Relaxed surfaces of RbVN2 (Pbca)

Miller indices refer to the conventional cell with roughly a = 5.7 Å, b = 11.4 Å, c = 16.2 Å. A slab's termination, or an adsorbate's site, needn't be the most stable one. Unless it was free, the lattice is the bulk crystal's, which may come from another functional.

A (131) slab (128 N, 64 Rb and 64 V atoms), relaxed in r2SCAN+rVV10 with the first 94 atoms held:
256
Lattice="17.211 0 0 -5.7101 19.8775 0 0 0 28.4957" pbc="T T F"
V 11.072 15.031 12.004
V 2.398 0.203 12.096
V 8.148 10.105 12.147
N 4.123 12.405 12.14
V 5.238 5.217 12.24
N 13.84 8.318 12.442
Rb 4.399 15.495 12.447
Rb 12.936 0.719 12.547
Rb 1.476 10.7 12.487
N 6.518 10.762 12.479
N -0.534 13.347 12.467
N 0.767 0.731 12.609
Rb -1.465 5.854 12.582
N 9.239 1.133 12.698
N 11.226 3.269 12.712
N 9.488 15.507 12.688
N -2.221 10.979 12.829
N 1.295 15.626 12.772
Rb -2.301 16.079 12.785
N 2.631 18.229 12.766
Rb 6.218 1.261 12.933
Rb 11.968 11.242 12.873
N 12.15 6.015 13.006
Rb 9.046 6.365 13.023
N 3.957 6.133 13.09
V -0.455 1.855 13.272
V 2.373 6.935 13.316
V 5.296 11.758 13.324
N 12.188 14.529 13.309
V 8.207 16.611 13.276
N 6.186 4.294 13.441
N -2.299 19.802 13.542
V 10.052 2.363 13.711
V 12.891 7.485 13.707
N 8.91 9.566 13.674
V -1.408 12.338 13.66
V 1.515 17.16 13.667
N -0.069 17.962 13.893
Rb 12.053 17.73 13.961
N 8.949 18.081 13.977
Rb 3.38 2.958 14.05
Rb 9.131 12.853 14.11
N 1.256 5.866 14.218
Rb 6.189 8.017 14.198
N 2.592 8.47 14.211
N 6.109 13.117 14.155
N 15.583 0.949 14.271
N 0.358 3.086 14.285
N 11.611 8.589 14.295
N 8.83 3.487 14.375
Rb 13.872 3.5 14.436
Rb 5.353 18.241 14.402
Rb -0.511 8.6 14.537
N 4.422 10.749 14.516
N -2.63 13.333 14.505
Rb 2.412 13.395 14.496
N 7.258 15.777 14.541
V -1.35 18.879 14.744
N -0.235 11.691 14.843
V 12.95 13.991 14.836
V 7.2 4.016 14.887
V 10.027 9.064 14.979
N 10.926 1.566 15.054
N 13.979 7.049 15.06
V 9.169 19.428 15.135
V 0.494 4.6 15.226
V 6.245 14.502 15.277
N 2.219 16.802 15.271
V 3.334 9.614 15.37
Rb 8.205 0.015 15.577
N 11.937 12.715 15.572
Rb -0.428 15.097 15.617
N 4.615 15.16 15.609
N -2.438 17.744 15.598
N -1.136 5.128 15.739
Rb 11.033 5.116 15.677
Rb 13.843 10.252 15.712
N 13.295 0.027 15.818
N 7.336 5.53 15.829
N 9.322 7.667 15.843
N 5.102 0.145 15.903
Rb 1.505 0.599 15.916
N 6.438 2.749 15.896
N -4.125 15.376 15.959
Rb 10.065 15.64 16.003
Rb 4.314 5.658 16.063
N 10.246 10.412 16.136
N 2.054 10.531 16.221
Rb 7.143 10.763 16.153
V 12.014 1.131 16.406
V 14.853 6.253 16.403
V 0.469 11.332 16.447
N 10.285 18.927 16.44
V 3.392 16.155 16.454
Rb 5.972 2.673 7.127
Rb 7.482 17.828 7.161
N 7.19 0.307 7.606
Rb 3.975 19.11 7.908
N 12.087 0.513 7.971
Rb 9.047 9.686 8.072
N 6.912 14.94 8.218
Rb -2.522 19.648 8.275
N 0.968 4.209 8.494
V -0.397 5.018 8.637
N 3.707 2.861 8.677
V 5.401 15.177 8.734
Rb 9.959 15.444 8.791
N 11.393 8.017 8.91
N 9.158 12.623 8.89
N -0.033 18 8.865
V 3.665 9.391 9.043
V 12.406 9.602 9.042
V -0.924 16.501 9.04
N -5.15 18.211 8.959
Rb 3.403 5.773 9.06
V 0.927 19.779 9.083
V 10.238 6.592 9.198
N 8.508 6.947 9.197
N -2.607 16.696 9.23
N 5.242 8.501 9.264
N 11.395 10.911 9.296
Rb 0.369 11.32 9.314
Rb 6.499 11.497 9.329
Rb 0.397 1.515 9.406
N 15.587 3.951 9.354
N 2.086 8.672 9.436
V 12.503 0.402 9.519
N 5.232 16.762 9.496
N -0.107 6.589 9.564
N 3.576 11.064 9.593
N 4.655 13.822 9.729
N 7.547 18.609 9.722
N 5.717 1.28 9.777
Rb 13.979 6.65 9.764
N 13.789 1.665 10.009
V -4.227 17.397 10.047
V 4.317 2.427 10.136
V 6.874 7.574 10.078
N 13.816 9.783 10.1
V 10.168 12.164 10.081
Rb 2.376 16.639 10.052
N -0.265 15.368 10.275
N 2.403 19.672 10.329
V 0.655 7.906 10.41
N 10.756 5.552 10.491
V 3.533 12.709 10.511
V 14.649 3.055 10.605
Rb -3.284 13.455 10.648
V 6.256 17.844 10.585
Rb 8.199 3.353 10.789
N 1.875 13.425 10.785
N 5.271 19.348 10.831
N 10.864 13.617 10.936
N 7.714 8.74 11.037
N 3.067 1.436 11.058
N -0.722 9.021 11.1
N 11.883 16.264 11.059
N 4.597 4.01 11.185
N 6.273 6.393 11.199
Rb 7.479 13.973 11.24
N -3.508 18.551 11.245
Rb 10.062 18.854 11.151
N 13.456 4.27 11.281
N 9.185 11.237 11.349
Rb 1.49 4.114 11.448
Rb -0.637 18.64 11.392
Rb 10.833 8.574 11.552
V -2.351 9.562 11.625
V 0.598 14.428 11.582
V 3.451 19.524 11.666
V 11.877 4.711 11.829
N 1.516 7.257 11.785
N 15.812 2.607 11.946
Rb 4.34 8.972 11.889
N 6.96 17.04 12.054
Rb 15.852 2.346 16.611
N 1.656 4.224 16.587
N 4.372 8.703 16.573
V 10.947 11.965 16.833
N 6.96 13.888 16.816
V -3.449 16.77 16.838
Rb 7.24 17.305 16.75
V 5.4 1.593 16.884
V 8.241 6.697 16.86
Rb 1.365 7.408 17.111
Rb -2.206 12.825 17.11
N 12.776 2.527 17.234
Rb 4.108 12.346 17.276
N 0.752 12.844 17.295
N 4.268 17.488 17.35
N 3.794 2.292 17.436
Rb 9.275 2.877 17.355
N 13.766 5.149 17.364
N -0.513 10.219 17.387
N 9.621 13.117 17.364
N -1.819 7.552 17.454
N 7.028 7.837 17.529
Rb 12.163 8.053 17.451
Rb 0.24 17.759 17.543
N 2.448 15.26 17.645
N 11.139 0.172 17.691
N -4.779 17.734 17.69
V 2.411 3.448 17.972
V 5.408 8.438 17.994
V 10.842 18.572 18.037
N 9.336 5.811 18.095
V 8.083 13.569 18.108
N 6.485 0.911 18.237
N -2.457 16.042 18.176
N 12.013 11.767 18.264
V 13.384 3.792 18.376
V -1.498 9.14 18.451
V 1.362 14.01 18.54
V 4.828 18.63 18.562
Rb 6.303 4.257 18.775
N 16.671 0.34 18.899
N 0.954 2.727 18.919
N 3.188 4.692 18.942
N 5.556 10.094 18.85
N 9.475 17.63 18.888
N 4.637 7.244 19.037
Rb 9.279 9.372 18.98
N -2.924 10.32 19.017
Rb 11.602 14.851 18.981
Rb 2.59 0.016 19.122
Rb 13.769 0.298 19.066
N 7.418 12.138 19.05
Rb 5.105 14.89 19.14
N 8.069 15.163 19.086
N 15.064 2.961 19.216
N 11.929 4.324 19.302
Rb 2.318 9.867 19.306
V -0.589 2.044 19.422
Rb -0.454 5.645 19.416
V 10.592 5.617 19.393
N -0.222 14.704 19.395
N 6.439 17.708 19.415
V 7.764 0.692 19.495
V 13.323 11.669 19.467
V -1.944 14.895 19.465
N 3.393 19.242 19.504
N -2.884 13.393 19.621
V 8.025 16.844 19.573
N 2.317 13.266 19.655
V 3.396 6.239 19.84
N -0.71 8.748 19.824
N 11.128 7.058 19.905
V 6.308 11.177 19.904
N 8.313 2.139 19.987
N 2.013 7.046 19.952
Rb -0.426 11.789 20.346
Rb 2.294 16.566 20.309
Rb 10.997 1.729 20.4
Rb 13.594 8.122 20.935
N 12.405 10.945 21.151
N 12.959 11.87 21.592

A (001) slab (32 N, 16 Rb and 16 V atoms), relaxed in r2SCAN+rVV10:
64
Lattice="5.7235 0 0 0 11.5279 0 0 0 31.6937" pbc="T T F"
N 2.358 2.765 8.333
N 0.504 8.529 8.333
Rb 1.468 5.696 8.716
Rb 1.394 11.459 8.716
V 3.924 2.787 8.772
V 4.661 8.551 8.772
N 4.461 1.269 9.549
N 4.125 7.033 9.549
N 4.296 4.173 9.846
N 4.289 9.937 9.846
V 4.348 5.715 10.741
V 4.237 11.479 10.741
Rb 1.072 2.807 10.912
Rb 1.79 8.571 10.912
N 2.653 0.132 11.555
N 0.208 5.896 11.555
N 3.069 5.751 11.994
N 5.516 11.515 11.994
Rb 3.968 2.829 12.802
V 1.472 5.72 12.799
Rb 4.617 8.593 12.802
V 1.39 11.484 12.799
N 1.272 4.18 13.69
N 1.59 9.944 13.69
N 1.513 1.306 13.967
N 1.349 7.07 13.967
V 1.183 2.823 14.85
Rb 4.317 5.732 14.814
V 1.679 8.587 14.85
Rb 4.268 11.496 14.814
N 5.255 2.743 15.542
N 3.33 8.507 15.542
N 2.393 3.021 16.152
N 0.468 8.785 16.152
V 4.045 2.941 16.844
V 4.541 8.705 16.844
Rb 1.455 0.032 16.879
Rb 1.407 5.796 16.879
N 4.375 4.458 17.727
N 4.211 10.222 17.727
N 4.133 1.584 18.004
N 4.452 7.348 18.004
V 4.334 0.044 18.895
Rb 1.107 2.935 18.891
V 4.252 5.808 18.895
Rb 1.755 8.698 18.891
N 0.208 0.013 19.699
N 2.654 5.777 19.699
N 5.515 5.632 20.139
N 3.07 11.396 20.139
Rb 3.934 2.957 20.782
Rb 4.651 8.721 20.782
V 1.486 0.049 20.953
V 1.375 5.813 20.953
N 1.434 1.591 21.848
N 1.428 7.355 21.848
N 1.599 4.495 22.144
N 1.263 10.259 22.144
V 1.062 2.977 22.921
V 1.8 8.741 22.921
Rb 4.329 0.068 22.978
Rb 4.256 5.832 22.978
N 5.22 2.999 23.36
N 3.366 8.763 23.36

A (121) slab (96 N, 48 Rb and 48 V atoms), relaxed in r2SCAN+rVV10 with the first 71 atoms held:
192
Lattice="16.2458 0 0 4.0329 16.7319 0 0 0 27.8932" pbc="T T F"
N 13.979 16.576 11.813
V 13.296 5.196 11.89
Rb 9.163 5.184 11.995
Rb 17.284 5.183 11.997
N 16.213 8.164 11.995
N 18.404 10.1 12.001
V 4.996 5.152 12.063
N 8.378 2.265 12.25
N 16.218 1.638 12.387
N 9.998 10.589 12.417
V 15.313 15.53 12.382
N 14.287 3.838 12.502
Rb 11.18 15.491 12.48
Rb 19.3 15.49 12.482
V 7.012 15.486 12.556
N 5.926 3.78 12.735
N 12.45 12.154 12.703
Rb 13.392 9.128 12.908
N 4.089 12.096 12.935
V 9.212 9.102 13.025
V 17.333 9.101 13.026
Rb 5.029 9.07 13.142
N 14.62 14.067 13.147
N 3.757 5.677 13.244
N 12.603 6.126 13.253
Rb 11.331 2.733 13.355
N 5.773 14.467 13.351
V 7.149 2.701 13.473
V 15.273 2.702 13.471
Rb 2.968 2.675 13.59
N 16.304 16.439 13.562
N 10.434 8.023 13.762
N 7.943 16.381 13.795
V 13.381 13.048 13.942
N 2.073 7.965 13.995
Rb 9.213 13.044 14.017
Rb 17.339 13.044 14.015
N 6.362 1.214 14.08
N 16.388 10.165 14.111
V 5.08 13.005 14.115
N 7.982 9.538 14.248
V 11.365 6.65 14.434
N 14.202 1.703 14.496
N 16.393 3.639 14.503
Rb 7.197 6.619 14.503
Rb 15.322 6.619 14.501
V 3.064 6.607 14.607
N 6.414 11.959 14.685
Rb 9.315 0.28 14.835
N 7.93 3.555 14.835
N 10.273 5.284 14.814
N 12.289 14.075 14.921
V 5.132 0.253 14.953
V 13.257 0.254 14.952
N 14.197 11.876 15.017
Rb 0.952 0.221 15.069
Rb 11.376 10.595 15.368
N 18.409 15.673 15.421
V 7.195 10.564 15.484
V 15.316 10.563 15.486
N 4.071 13.474 15.517
N 2.054 5.533 15.623
N 4.397 7.262 15.602
Rb 3.013 10.537 15.603
V 9.263 4.21 15.83
N 9.946 15.59 15.753
Rb 5.13 4.198 15.934
Rb 13.251 4.198 15.937
N 12.18 7.178 15.935
N 14.372 9.114 15.941
V 17.209 4.167 16.003
N 11.301 3.986 8.21
Rb 5.544 5.825 8.31
V 2.125 6.606 8.371
N 2.715 4.957 8.46
N 3.391 7.955 8.479
Rb 6.838 16.607 8.507
Rb 8.501 3.72 8.589
Rb 15.288 16.389 8.609
V 14.609 0.634 8.688
Rb 17.076 10.6 8.708
N 14.132 11.41 8.67
N 16.478 13.467 8.787
N 13.343 1.85 8.853
N 4.786 2.125 8.876
V 6.085 0.777 8.975
V 4.605 9.278 8.982
N 18.159 15.759 9.032
N 8.007 13.32 9.143
Rb 15.57 4.01 9.25
V 13.372 10.096 9.18
Rb 9.097 10.513 9.221
N 9.526 15.944 9.337
N 17.001 6.891 9.377
N 6.109 8.635 9.405
V 11.849 3.117 9.454
V 3.432 3.421 9.458
Rb 11.279 6.747 9.496
N 16.122 0.959 9.568
N 8.13 6.525 9.559
N 7.651 1.016 9.748
N 14.621 8.875 9.726
Rb 13.265 13.785 9.905
V 17.449 14.17 9.865
N 10.378 2.14 10.125
N 4.167 10.559 10.102
Rb 5.173 13.91 10.06
V 9.06 14.131 10.107
N 2.123 2.571 10.328
N 12.03 10.499 10.294
V 7.207 7.498 10.528
V 15.527 7.566 10.471
N 4.167 4.379 10.65
N 18.544 12.79 10.719
N 10.406 12.953 10.699
N 12.164 4.366 10.815
N 14.429 6.246 10.908
V 1.011 1.267 10.964
V 9.122 1.276 10.979
N 16.376 14.947 11.115
Rb 3.07 7.556 11.186
V 3.164 11.463 11.444
N 6.076 16.619 11.422
Rb 13.35 1.196 11.491
N 5.997 6.501 11.534
V 11.211 11.585 11.525
Rb 15.513 11.697 11.491
Rb 4.885 1.265 11.59
N 8.125 14.51 11.618
N 8.311 8.375 11.669
Rb 7.078 11.516 11.734
N 4.264 1.238 16.13
N 12.21 0.757 16.366
Rb 9.317 8.208 16.369
Rb 15.43 14.436 16.422
Rb 7.185 14.461 16.377
V 11.288 14.564 16.363
Rb 17.098 8.146 16.523
N 5.907 9.626 16.456
N 8.487 11.151 16.502
N 10.402 2.981 16.573
V 19.225 14.434 16.562
N 1.833 2.835 16.683
N 16.281 11.116 16.825
V 5.174 8.058 17.028
V 13.278 8.088 16.97
N 8.626 5.23 17.115
N 16.079 4.904 17.239
N 10.627 13.148 17.176
Rb 15.231 1.566 17.33
N 18.231 13.232 17.427
V 3.192 1.818 17.48
V 11.382 1.822 17.508
N 12.306 15.552 17.501
N 6.473 7.135 17.739
N 3.934 15.396 17.745
N 14.408 7.008 17.87
V 9.362 11.967 17.889
N 12.193 8.838 18.224
V 17.323 11.704 18.177
Rb 13.357 12.293 18.196
Rb 5.157 12.39 18.222
Rb 7.695 2.669 18.346
N 3.777 8.06 18.34
N 2.273 0.495 18.385
N 10.281 0.905 18.529
N 4.06 2.806 18.509
N 12.743 2.805 18.548
Rb 11.399 5.538 18.455
V 15.632 5.954 18.532
V 8.043 6.354 18.466
N 8.219 12.754 18.739
N 18.008 9.935 18.806
V 13.434 16.057 18.777
N 10.005 10.489 18.938
N 9.456 7.687 19.044
V 5.163 15.991 18.963
N 17.12 7.039 19.126
V 2.24 8.328 19.127
Rb 8.806 15.518 19.104
V 10.668 8.954 19.188
N 14.416 14.84 19.163
Rb 7.244 9.75 19.273
N 16.343 12.202 19.366
Rb 4.8 5.486 19.504
Rb 15.161 9.447 19.534
Rb 1.469 3.632 19.588
N 14.689 4.642 19.593
N 5.984 14.755 19.576
Rb 17.159 14.945 19.618
N 7.592 5.405 19.693
V 13.653 3.325 19.882

A (021) slab (64 N, 32 Rb and 32 V atoms), relaxed in r2SCAN+rVV10 with the first 50 atoms held:
128
Lattice="5.7235 0 0 0 34.4491 0 0 0 27.8629" pbc="T T F"
N 4.124 3.198 11.85
N 4.462 20.423 11.85
N 4.462 11.909 12.127
N 4.124 29.133 12.127
V 1.557 15.335 12.22
V 1.305 32.559 12.22
Rb 4.291 6.742 12.316
N 3.152 14.531 12.334
Rb 4.294 23.966 12.316
N 5.433 31.756 12.334
Rb 1.433 4.831 12.916
N 0.291 14.266 12.898
Rb 1.429 22.056 12.916
N 2.571 31.491 12.898
V 4.419 13.463 13.012
V 4.167 30.687 13.012
N 1.6 16.889 13.105
N 1.262 34.113 13.105
N 1.6 8.375 13.382
N 1.262 25.599 13.382
V 4.291 2.902 13.607
V 4.294 20.126 13.607
Rb 1.601 11.537 13.665
Rb 1.261 28.762 13.665
N 0.201 2.26 13.953
N 2.661 19.485 13.953
N 3.063 1.718 14.146
N 5.523 18.943 14.146
V 1.43 1.002 14.282
Rb 4.463 9.633 14.342
V 1.432 18.227 14.282
Rb 4.122 26.858 14.342
N 4.051 4.442 14.481
N 4.534 21.667 14.481
N 4.051 13.144 14.732
N 4.534 30.368 14.732
V 1.557 7.727 15.049
Rb 4.291 16.294 14.962
V 1.305 24.951 15.049
Rb 4.294 33.518 14.962
N 0.291 6.471 15.197
N 2.571 23.695 15.197
N 3.152 7.031 15.467
N 5.433 24.256 15.467
V 4.419 5.775 15.615
V 4.167 23 15.615
Rb 1.433 14.433 15.701
Rb 1.429 31.657 15.701
N 1.19 0.358 15.932
N 1.672 17.583 15.932
Rb 4.093 6.379 7.673
Rb 4.492 23.603 7.673
N 1.223 6.519 8.034
N 1.638 23.744 8.034
Rb 1.129 9.381 8.466
Rb 1.732 26.606 8.466
N 4.546 11.283 9.341
N 4.04 28.508 9.341
V 1.299 5.812 9.522
V 1.563 23.036 9.522
N 2.602 4.422 9.627
N 0.26 21.647 9.627
Rb 4.399 14.237 9.721
Rb 4.186 31.462 9.721
N 5.347 5.039 9.935
N 3.238 22.264 9.935
V 4.123 3.903 10.197
V 4.462 21.127 10.197
Rb 1.468 12.407 10.469
Rb 1.393 29.631 10.469
N 1.212 15.672 10.598
N 1.65 32.897 10.598
N 1.655 7.045 10.767
V 4.324 10.584 10.845
N 1.207 24.27 10.767
V 4.261 27.808 10.845
Rb 1.308 1.873 11.032
N 2.673 9.789 11.033
Rb 1.553 19.098 11.032
N 0.188 27.014 11.033
N 5.628 9.34 11.192
N 2.957 26.565 11.192
V 1.464 8.64 11.571
V 1.398 25.864 11.571
Rb 4.488 17.11 11.797
Rb 4.097 34.335 11.797
N 1.159 9.106 16.244
N 1.703 26.33 16.244
V 4.286 12.527 16.314
V 4.299 29.751 16.314
Rb 1.584 4.063 16.426
N 0.229 11.803 16.422
Rb 1.278 21.288 16.426
N 2.632 29.028 16.422
N 3.055 11.203 16.592
N 5.531 28.427 16.592
V 1.443 10.668 16.917
V 1.419 27.892 16.917
N 4.458 5.16 17.278
N 4.127 22.384 17.278
Rb 4.395 1.986 17.359
N 4.097 13.932 17.433
Rb 4.19 19.211 17.359
N 4.488 31.156 17.433
V 1.452 0.085 17.616
V 1.41 17.309 17.616
Rb 4.31 8.341 17.737
Rb 4.275 25.566 17.737
N 5.604 16.324 17.778
N 2.981 33.549 17.778
N 2.837 16.357 18.225
N 0.025 33.582 18.225
V 4.261 15.409 18.327
V 4.325 32.634 18.327
N 1.58 1.638 18.462
N 1.282 18.862 18.462
V 4.434 4.949 19.073
V 4.151 22.174 19.073
N 2.926 3.928 19.543
N 5.66 21.153 19.543
N 0.194 3.912 19.582
N 2.667 21.137 19.582
V 1.57 2.929 19.688
V 1.292 20.153 19.688
N 4.422 6.411 19.837
N 4.163 23.635 19.837
Rb 1.56 6.359 20.487
Rb 1.302 23.584 20.487

A (031) slab (96 N, 48 Rb and 48 V atoms), relaxed in r2SCAN+rVV10 with the first 76 atoms held:
192
Lattice="5.7235 0 0 0 50.0404 0 0 0 26.7952" pbc="T T F"
Rb 4.294 3.638 11.333
Rb 1.261 16.142 11.265
Rb 4.294 28.641 11.262
Rb 1.601 41.176 11.326
N 1.6 46.557 11.35
N 4.051 34.035 11.367
Rb 1.429 1.674 11.722
N 4.124 8.795 11.706
Rb 4.122 14.175 11.73
N 1.672 21.317 11.689
Rb 1.429 26.711 11.794
Rb 4.463 39.21 11.791
N 5.433 11.379 12.197
V 1.305 12.19 12.171
V 4.294 49.721 12.2
N 2.661 23.989 12.319
V 4.294 24.715 12.261
N 0.291 35.973 12.298
V 1.557 37.238 12.287
N 4.124 17.289 12.356
N 1.19 29.817 12.365
N 5.523 23.429 12.451
N 2.661 49.046 12.474
N 1.262 5.146 12.57
V 4.419 35.237 12.638
N 3.152 36.501 12.628
N 4.051 42.657 12.56
N 5.523 48.486 12.607
N 2.571 11.055 12.728
V 1.432 22.754 12.725
V 1.432 47.76 12.664
V 4.167 10.244 12.755
Rb 1.601 33.264 13.134
Rb 4.291 45.764 13.131
N 4.534 1.117 13.236
Rb 1.261 8.259 13.195
N 1.262 13.639 13.219
Rb 4.291 20.76 13.203
Rb 1.433 18.796 13.592
N 4.462 25.918 13.576
Rb 4.463 31.298 13.6
N 1.19 38.44 13.559
Rb 4.122 6.292 13.661
Rb 1.433 43.834 13.664
V 1.557 29.313 14.041
V 4.291 16.803 14.07
N 3.152 28.502 14.067
V 4.291 41.838 14.131
N 2.571 3.056 14.168
V 1.305 4.32 14.157
N 4.462 34.411 14.225
N 0.201 41.111 14.188
N 1.672 46.94 14.235
N 0.201 16.128 14.344
N 3.063 40.552 14.321
N 4.534 9.74 14.43
N 1.6 22.268 14.44
V 4.167 2.319 14.508
N 5.433 3.584 14.497
V 1.43 14.842 14.534
N 3.063 15.568 14.476
V 4.419 27.367 14.624
N 0.291 28.178 14.598
V 1.43 39.877 14.595
Rb 1.261 0.347 15.004
Rb 4.294 12.846 15.001
N 4.051 18.24 15.106
Rb 1.601 25.381 15.065
N 1.6 30.762 15.089
Rb 4.294 37.883 15.073
N 1.672 5.522 15.429
N 4.124 43.04 15.445
Rb 1.429 10.916 15.534
Rb 4.463 23.415 15.531
Rb 1.429 35.919 15.462
Rb 4.122 48.421 15.469
Rb 1.241 17.984 7.987
Rb 4.417 5.231 8.122
Rb 4.237 30.269 8.087
N 4.119 24.501 8.244
N 1.451 37.035 8.214
Rb 1.323 42.616 8.226
N 0.515 1.382 8.359
N 5.329 27.196 8.361
V 4.154 15.293 8.492
V 1.21 27.781 8.461
N 2.474 39.836 8.467
N 3.365 2.445 8.627
V 1.623 2.757 8.604
N 2.427 14.916 8.55
Rb 4.226 36.246 8.556
V 4.134 40.265 8.583
Rb 4.242 45.947 8.593
N 4.176 33.182 8.696
N 1.344 45.789 8.657
Rb 1.355 8.551 8.816
N 5.291 13.94 8.762
V 4.582 1.174 8.929
N 4.195 8.354 8.866
V 1.29 13.597 8.939
N 1.26 20.821 8.906
N 5.2 38.978 8.897
Rb 1.218 23.872 9.037
V 4.091 25.922 9.038
N 2.341 26.624 9.005
V 1.291 38.437 9.026
N 1.313 29.297 9.36
N 4.526 16.61 9.463
Rb 1.531 48.726 9.47
Rb 4.182 11.181 9.573
Rb 4.118 21.858 9.631
Rb 1.383 34.411 9.637
N 4.434 41.658 9.651
N 1.154 3.933 9.751
V 1.418 45.173 10.209
V 4.257 32.631 10.252
N 2.848 44.019 10.316
N 4.449 0.329 10.407
N 2.831 6.357 10.428
N 0.024 6.574 10.427
V 4.206 7.596 10.355
N 1.652 12.811 10.402
N 2.658 18.8 10.36
V 1.324 20.106 10.389
N 0.129 31.745 10.511
N 2.927 31.387 10.613
N 5.643 44.148 10.57
V 4.169 18.034 10.73
N 5.449 19.199 10.668
V 1.402 30.571 10.71
V 1.345 5.529 10.816
N 4.551 25.606 10.778
N 1.624 38.148 10.793
V 4.264 43.112 10.794
N 4.1 1.409 16.002
N 1.173 13.951 16.017
V 4.378 34.028 15.979
V 1.46 46.486 16.002
V 4.322 8.986 16.085
N 0.275 20.358 16.127
V 1.555 21.523 16.065
N 2.797 8.17 16.182
N 0.081 45.449 16.226
N 5.595 7.812 16.285
V 4.4 19.451 16.406
N 3.065 20.757 16.435
N 4.071 26.746 16.393
V 1.518 31.961 16.44
N 5.699 32.983 16.368
N 2.893 33.2 16.367
N 1.274 39.228 16.388
V 1.466 6.926 16.543
N 2.876 45.579 16.479
V 4.306 44.424 16.587
N 4.569 35.624 17.045
N 1.29 47.94 17.144
Rb 4.341 5.146 17.159
Rb 1.606 17.699 17.165
Rb 1.542 28.376 17.223
N 1.198 22.947 17.332
Rb 4.193 40.871 17.325
N 4.41 10.26 17.435
V 4.433 1.119 17.769
N 3.382 12.933 17.79
V 1.632 13.635 17.757
Rb 4.506 15.685 17.759
N 0.524 0.579 17.898
N 4.464 18.736 17.89
V 4.433 25.96 17.857
N 1.529 31.203 17.93
V 1.142 38.383 17.866
N 0.432 25.617 18.034
Rb 4.368 31.006 17.98
N 1.547 6.375 18.099
N 4.379 43.808 18.138
Rb 1.497 3.311 18.239
N 3.296 24.641 18.245
V 4.1 36.8 18.192
N 2.359 37.112 18.168
Rb 1.481 43.651 18.202
V 1.59 49.332 18.212
V 4.513 11.776 18.334
V 1.569 24.264 18.304
N 3.249 49.762 18.328
N 0.395 12.361 18.435
N 5.209 38.175 18.436
N 4.273 2.522 18.582
N 1.604 15.056 18.551
Rb 4.4 46.982 18.569
Rb 1.486 9.288 18.708
Rb 1.307 34.326 18.673
Rb 4.483 21.573 18.808
